Relaxed crystal structures

ThW2 (Fd-3m), relaxed in r2SCAN:
{"group": "Fd-3m", "origin": 2, "cell": {"a": 7.953}, "sites": [["Th", "8b", 0.375, 0.375, 0.375], ["W", "16c", 0, 0, 0]]}

Ta6W5Bi2 (I4/mmm), relaxed in r2SCAN:
{"group": "I4/mmm", "cell": {"a": 3.281, "c": 46.211}, "sites": [["W", "2a", 0, 0, 0], ["Ta", "4e", 0, 0, 0.4657], ["W", "4e", 0, 0, 0.0685], ["Ta", "4e", 0, 0, 0.3971], ["W", "4e", 0, 0, 0.1379], ["Ta", "4e", 0, 0, 0.3307], ["Bi", "4e", 0, 0, 0.2129]]}

Ta6W5Pb2 (I4/mmm), relaxed in r2SCAN:
{"group": "I4/mmm", "cell": {"a": 3.26, "c": 46.614}, "sites": [["W", "2a", 0, 0, 0], ["Ta", "4e", 0, 0, 0.4657], ["W", "4e", 0, 0, 0.0684], ["Ta", "4e", 0, 0, 0.3973], ["W", "4e", 0, 0, 0.1378], ["Ta", "4e", 0, 0, 0.3312], ["Pb", "4e", 0, 0, 0.2154]]}

Ta6W5Sn2 (I4/mmm), relaxed in r2SCAN:
{"group": "I4/mmm", "cell": {"a": 3.261, "c": 44.873}, "sites": [["W", "2a", 0, 0, 0], ["Ta", "4e", 0, 0, 0.4644], ["W", "4e", 0, 0, 0.071], ["Ta", "4e", 0, 0, 0.3933], ["W", "4e", 0, 0, 0.1429], ["Ta", "4e", 0, 0, 0.3241], ["Sn", "4e", 0, 0, 0.2178]]}

Ta6W5Sn2 (P4/mmm), relaxed in r2SCAN:
{"group": "P4/mmm", "cell": {"a": 3.246, "c": 22.524}, "sites": [["W", "1a", 0, 0, 0], ["Ta", "2h", 0.5, 0.5, 0.0713], ["W", "2g", 0, 0, 0.1421], ["Ta", "2h", 0.5, 0.5, 0.2141], ["W", "2g", 0, 0, 0.2856], ["Ta", "2h", 0.5, 0.5, 0.3532], ["Sn", "2g", 0, 0, 0.4363]]}

Ta7W6Bi2 (P4/mmm), relaxed in r2SCAN:
{"group": "P4/mmm", "cell": {"a": 3.262, "c": 27.504}, "sites": [["Ta", "1a", 0, 0, 0], ["W", "2h", 0.5, 0.5, 0.0579], ["Ta", "2g", 0, 0, 0.1161], ["W", "2h", 0.5, 0.5, 0.1737], ["Ta", "2g", 0, 0, 0.2321], ["W", "2h", 0.5, 0.5, 0.291], ["Ta", "2g", 0, 0, 0.3443], ["Bi", "2h", 0.5, 0.5, 0.4203]]}

Ta6W5Sb2 (P4/mmm), relaxed in r2SCAN:
{"group": "P4/mmm", "cell": {"a": 3.28, "c": 22.878}, "sites": [["W", "1a", 0, 0, 0], ["Ta", "2h", 0.5, 0.5, 0.0694], ["W", "2g", 0, 0, 0.1388], ["Ta", "2h", 0.5, 0.5, 0.2078], ["W", "2g", 0, 0, 0.2789], ["Ta", "2h", 0.5, 0.5, 0.343], ["Sb", "2g", 0, 0, 0.4213]]}

Ta6W5Hg2 (I4/mmm), relaxed in r2SCAN:
{"group": "I4/mmm", "cell": {"a": 3.244, "c": 43.714}, "sites": [["W", "2a", 0, 0, 0], ["Ta", "4e", 0, 0, 0.4632], ["W", "4e", 0, 0, 0.0733], ["Ta", "4e", 0, 0, 0.3899], ["W", "4e", 0, 0, 0.1476], ["Ta", "4e", 0, 0, 0.319], ["Hg", "4e", 0, 0, 0.2262]]}

Ta6W5SnSb (P4mm), relaxed in PBEsol:
{"group": "P4mm", "cell": {"a": 3.24, "c": 22.324}, "sites": [["W", "1a", 0, 0, 0], ["Ta", "1b", 0.5, 0.5, 0.0713], ["W", "1a", 0, 0, 0.1425], ["Ta", "1b", 0.5, 0.5, 0.2137], ["W", "1a", 0, 0, 0.2857], ["Ta", "1b", 0.5, 0.5, 0.3533], ["Sn", "1a", 0, 0, 0.4348], ["Sb", "1a", 0, 0, 0.5673], ["Ta", "1b", 0.5, 0.5, 0.6468], ["W", "1a", 0, 0, 0.7143], ["Ta", "1b", 0.5, 0.5, 0.7866], ["W", "1a", 0, 0, 0.8574], ["Ta", "1b", 0.5, 0.5, 0.9288]]}

Ta8W11SnBi (P4mm), relaxed in r2SCAN:
{"group": "P4mm", "cell": {"a": 3.226, "c": 35.951}, "sites": [["W", "1a", 0, 0, 0], ["Ta", "1b", 0.5, 0.5, 0.0446], ["W", "1a", 0, 0, 0.0909], ["W", "1b", 0.5, 0.5, 0.133], ["Ta", "1a", 0, 0, 0.1786], ["W", "1b", 0.5, 0.5, 0.2244], ["W", "1a", 0, 0, 0.2664], ["Ta", "1b", 0.5, 0.5, 0.3127], ["W", "1a", 0, 0, 0.3575], ["Ta", "1b", 0.5, 0.5, 0.4], ["Sn", "1a", 0, 0, 0.4515], ["Bi", "1a", 0, 0, 0.5417], ["Ta", "1b", 0.5, 0.5, 0.6001], ["W", "1a", 0, 0, 0.6423], ["Ta", "1b", 0.5, 0.5, 0.6871], ["W", "1a", 0, 0, 0.7336], ["W", "1b", 0.5, 0.5, 0.7755], ["Ta", "1a", 0, 0, 0.8213], ["W", "1b", 0.5, 0.5, 0.867], ["W", "1a", 0, 0, 0.9091], ["Ta", "1b", 0.5, 0.5, 0.9554]]}

Ta9W12SnBi (P4mm), relaxed in r2SCAN:
{"group": "P4mm", "cell": {"a": 3.226, "c": 39.178}, "sites": [["Ta", "1a", 0, 0, 0], ["W", "1b", 0.5, 0.5, 0.0419], ["W", "1a", 0, 0, 0.0805], ["Ta", "1b", 0.5, 0.5, 0.123], ["W", "1a", 0, 0, 0.1638], ["Ta", "1b", 0.5, 0.5, 0.2046], ["W", "1a", 0, 0, 0.2472], ["W", "1b", 0.5, 0.5, 0.2855], ["Ta", "1a", 0, 0, 0.328], ["W", "1b", 0.5, 0.5, 0.3691], ["Ta", "1a", 0, 0, 0.408], ["Sn", "1b", 0.5, 0.5, 0.4553], ["Bi", "1b", 0.5, 0.5, 0.5385], ["Ta", "1a", 0, 0, 0.5921], ["W", "1b", 0.5, 0.5, 0.6308], ["Ta", "1a", 0, 0, 0.672], ["W", "1b", 0.5, 0.5, 0.7145], ["W", "1a", 0, 0, 0.7528], ["Ta", "1b", 0.5, 0.5, 0.7954], ["W", "1a", 0, 0, 0.8362], ["Ta", "1b", 0.5, 0.5, 0.877], ["W", "1a", 0, 0, 0.9195], ["W", "1b", 0.5, 0.5, 0.9581]]}

Ta9W12SnBi (I4/mmm), relaxed in r2SCAN:
{"group": "I4/mmm", "cell": {"a": 3.22, "c": 157.648}, "sites": [["Sn", "4e", 0, 0, 0.0091], ["Ta", "4e", 0, 0, 0.4788], ["W", "4e", 0, 0, 0.031], ["Ta", "4e", 0, 0, 0.4589], ["W", "4e", 0, 0, 0.0517], ["W", "4e", 0, 0, 0.4387], ["Ta", "4e", 0, 0, 0.0719], ["W", "4e", 0, 0, 0.418], ["Ta", "4e", 0, 0, 0.0922], ["W", "4e", 0, 0, 0.3973], ["W", "4e", 0, 0, 0.1124], ["Ta", "4e", 0, 0, 0.3772], ["W", "4e", 0, 0, 0.1332], ["W", "4e", 0, 0, 0.3572], ["Ta", "4e", 0, 0, 0.1534], ["W", "4e", 0, 0, 0.3365], ["Ta", "4e", 0, 0, 0.1737], ["W", "4e", 0, 0, 0.3157], ["W", "4e", 0, 0, 0.1938], ["Ta", "4e", 0, 0, 0.2956], ["W", "4e", 0, 0, 0.2146], ["Ta", "4e", 0, 0, 0.2757], ["Bi", "4e", 0, 0, 0.2378]]}

Ta9W12SnBi (P4/nmm), relaxed in r2SCAN:
{"group": "P4/nmm", "origin": 1, "cell": {"a": 4.561, "c": 39.265}, "sites": [["Ta", "2a", 0, 0, 0], ["W", "2c", 0, 0.5, 0.0418], ["W", "2c", 0, 0.5, 0.9582], ["W", "4f", 0, 0, 0.0804], ["Ta", "2c", 0, 0.5, 0.1228], ["Ta", "2c", 0, 0.5, 0.8772], ["W", "4f", 0, 0, 0.1635], ["Ta", "2c", 0, 0.5, 0.2043], ["Ta", "2c", 0, 0.5, 0.7957], ["W", "4f", 0, 0, 0.2467], ["W", "2c", 0, 0.5, 0.285], ["W", "2c", 0, 0.5, 0.715], ["Ta", "4f", 0, 0, 0.3274], ["W", "2c", 0, 0.5, 0.3686], ["W", "2c", 0, 0.5, 0.6316], ["Ta", "4f", 0, 0, 0.4071], ["Sn", "2c", 0, 0.5, 0.4539], ["Bi", "2c", 0, 0.5, 0.5385]]}
